Relaxed point defects in Cd3Zn7Al4Se15 (P1)

Each is one defect in a periodic cell, named by the atoms that it adds and removes. Nearby atoms may have rearranged, and its site needn't be the most stable one. Unless it was free, the lattice is the bulk crystal's, which may come from another functional.

One Cd vacancy (Al12Cd8Se45Zn21), relaxed in r2SCAN:
86
Lattice="1.8737 -7.2715 -9.5998 -1.8571 9.4432 -9.6026 9.6784 17.7999 -9.6052" pbc="T T T"
Se 8.791 18.484 -25.506
Zn 7.083 18.099 -23.823
Se 7.12 13.463 -23.661
Zn 8.863 14.719 -22.395
Cd 5.223 13.018 -21.896
Cd 7.797 21.342 -21.931
Se 7.836 16.902 -21.773
Al 7.053 9.85 -20.784
Al 9.617 18.184 -20.779
Se 9.713 13.515 -20.493
Zn 3.28 8.62 -20.051
Zn 5.877 17.016 -20.037
Se 6.065 11.761 -19.799
Se 8.664 20.128 -19.812
Se 8.156 8.84 -18.899
Zn 7.819 13.286 -18.939
Se 4.199 7.107 -18.309
Se 6.782 15.478 -18.319
Se 0.738 5.422 -17.663
Se 3.354 13.756 -17.627
Se 5.961 22.103 -17.644
Cd 6.147 8.475 -17.194
Cd 8.739 16.829 -17.214
Se 8.688 12.109 -16.958
Zn 2.428 6.834 -16.625
Zn 5.051 15.216 -16.606
Zn 7.619 23.517 -16.54
Se 2.517 2.391 -16.379
Se 5.107 10.76 -16.369
Se 7.719 19.113 -16.367
Zn 10.472 13.481 -16.076
Zn 7.874 5.12 -16.021
Se 1.728 9.04 -15.872
Se 4.304 17.415 -15.879
Al 4.397 3.48 -15.334
Al 6.977 11.88 -15.346
Se 7.115 7.233 -15.075
Se 9.718 15.581 -15.092
Al 0.855 1.819 -14.75
Al 3.455 10.204 -14.734
Al 6.054 18.552 -14.735
Se 3.5 5.63 -14.632
Se 6.074 14.016 -14.603
Se 8.681 22.338 -14.591
Zn -0.06 8.73 -14.282
Zn 2.637 16.987 -14.18
Se 0.04 3.996 -14.07
Se 2.623 12.349 -14.009
Zn 7.814 15.433 -13.601
Zn 2.63 -1.397 -13.516
Zn 5.248 6.964 -13.533
Se 5.124 2.255 -13.423
Se 7.693 10.624 -13.442
Zn 1.862 5.155 -12.88
Se 1.721 0.776 -12.767
Se 4.33 9.123 -12.761
Zn 4.397 13.607 -12.839
Se 6.956 17.547 -12.755
Cd 0.651 11.905 -12.277
Se 0.862 7.397 -12.246
Se 3.406 15.774 -12.138
Se 3.467 -2.458 -11.489
Se 6.083 5.899 -11.502
Se 8.639 14.265 -11.547
Al 2.578 8.75 -11.145
Se 2.672 4.025 -10.834
Se 5.273 12.42 -10.839
Cd 4.061 1.492 -10.698
Zn -0.803 6.67 -10.683
Cd 6.63 9.879 -10.681
Se 1.583 10.657 -10.197
Al 1.655 -2.846 -9.907
Al 4.338 5.495 -9.876
Al 6.904 13.892 -9.834
Se 1.068 -0.601 -9.312
Se 3.693 7.72 -9.303
Zn 3.296 12.17 -9.273
Zn 0.769 3.684 -9.212
Se -0.176 5.897 -8.563
Cd 1.758 7.406 -7.533
Se 4.241 10.998 -7.35
Se 1.666 2.573 -7.264
Zn 3.413 4.025 -6.404
Al -0.091 2.367 -5.666
Se 2.658 6.126 -5.428
Se 0.558 1.134 -3.744
